Relaxed structures from a DFT study of the aqueous cleavage of the Si-O bond of Si(OH)2-O in the ring Si(OH)2O(Si(OH)2O)2 (a cluster model of strained SiO2) by HF2⁻; 3 further explicit waters

They can include metastable forms and fragments. Learned potentials proposed many of the starting structures.

The reactants' complex (2 F, 13 H, 12 O and 3 Si atoms, charge -1, singlet), relaxed in B3LYP-D4 in a continuum of water:
30
pbc="F F F"
O 2.975 -0.205 0.139
Si 1.663 -0.046 -0.808
O 2.204 -0.006 -2.333
O 0.827 1.313 -0.409
Si -0.487 1.566 0.552
O -1.441 2.74 -0.011
O -0.013 2.018 2.041
O -1.267 0.118 0.587
Si -0.926 -1.388 0.019
O -1.032 -2.503 1.19
O -1.978 -1.847 -1.125
O 0.603 -1.281 -0.579
F 0.252 -0.126 -4.126
F -1.828 -0.202 -3.139
O 0.588 -2.025 3.326
O 1.993 0.25 2.658
O -2.667 2.177 -2.298
H 2.784 -0.073 1.101
H 1.524 -0.048 -3.049
H -1.909 2.567 -0.879
H 0.721 1.466 2.41
H -0.463 -2.378 1.99
H -1.989 -1.274 -1.937
H -0.709 -0.163 -3.67
H 1.164 -2.781 3.526
H 0.072 -1.884 4.136
H 1.538 -0.575 2.956
H 2.612 0.481 3.368
H -2.35 1.301 -2.634
H -2.459 2.809 -3.003

The products' complex (2 F, 13 H, 12 O and 3 Si atoms, charge -1, singlet), relaxed in B3LYP-D4 in a continuum of water:
30
pbc="F F F"
O -3.035 1.248 -2.203
Si -1.641 0.749 -1.514
O -0.43 0.939 -2.574
O -1.367 1.576 -0.142
Si -0.526 1.837 1.232
O -1.396 2.853 2.173
O 0.883 2.585 0.977
O -0.333 0.384 1.976
Si -1.998 -2.053 -0.11
O -0.865 -3.169 -0.379
O -2.116 -1.533 1.421
O -1.866 -0.821 -1.152
F 2.845 1.189 0.219
F -3.394 -2.793 -0.405
O 1.952 -0.001 -1.866
O 1.615 -2.338 -0.395
O 2.088 -0.688 1.8
H -3.086 2.147 -2.56
H 0.484 0.618 -2.327
H -2.352 2.718 2.248
H 1.685 2.057 0.658
H 0.098 -2.869 -0.394
H -1.47 -0.836 1.713
H 0.574 -0.041 1.992
H 2.348 0.504 -1.092
H 2.619 0.017 -2.569
H 1.807 -1.916 0.472
H 1.722 -1.594 -1.033
H 2.516 0.026 1.242
H 2.639 -0.794 2.59

An intermediate (2 F, 13 H, 12 O and 3 Si atoms, charge -1, singlet), relaxed in B3LYP-D4 in a continuum of water:
30
pbc="F F F"
O -3.404 1.142 -2.341
Si -1.916 0.731 -1.81
O -1.045 0.545 -3.171
O -1.282 1.913 -0.859
Si -0.404 1.764 0.529
O -1.115 2.646 1.717
O 1.061 2.447 0.394
O -0.323 0.184 0.864
Si -1.073 -1.318 0.338
O 0.476 -1.905 -0.079
O -1.742 -1.485 1.865
O -1.946 -0.618 -0.905
F 2.893 1.008 -0.73
F -1.715 -2.872 -0.101
O 1.356 -0.416 -2.43
O 2.716 -0.891 0.729
O 1.509 -0.066 2.894
H -4.098 1.312 -1.687
H -0.114 0.23 -3.005
H -2.04 2.455 1.929
H 1.781 1.93 -0.064
H 0.475 -2.839 -0.34
H -2.242 -2.308 1.965
H 0.708 -0.022 2.315
H 1.078 -1.06 -1.751
H 1.931 0.204 -1.923
H 2.843 -0.031 0.094
H 1.874 -1.349 0.388
H 2.431 -0.562 1.641
H 1.328 -0.771 3.535

An intermediate (2 F, 13 H, 12 O and 3 Si atoms, charge -1, singlet), relaxed in B3LYP-D4 in a continuum of water:
30
pbc="F F F"
O 0.818 -2.11 -3.128
Si 0.202 -0.959 -2.151
O -0.699 -0.034 -3.136
O -0.716 -1.622 -0.956
Si -1.066 -1.027 0.536
O -2.497 -0.252 0.506
O -1.202 -2.196 1.644
O 0.163 0.032 0.861
Si 1.946 0.139 0.139
O 2.069 1.684 0.716
O 2.277 -1.218 1.068
O 1.364 -0.114 -1.395
F 3.55 0.213 -0.414
F -0.407 2.047 1.907
O -1.109 3.424 -0.325
O -2.394 1.448 -1.624
O 1.02 -2.556 3.051
H 1.516 -2.686 -2.785
H -1.341 0.573 -2.682
H -2.611 0.38 -0.248
H -0.404 -2.415 2.205
H 1.307 2.067 1.184
H 3.189 -1.529 0.959
H -0.183 1.037 1.438
H -1.653 4.196 -0.107
H -0.894 3.005 0.538
H -3.208 1.775 -2.036
H -1.959 2.239 -1.2
H 1.356 -3.465 3.056
H 1.568 -2.077 2.379
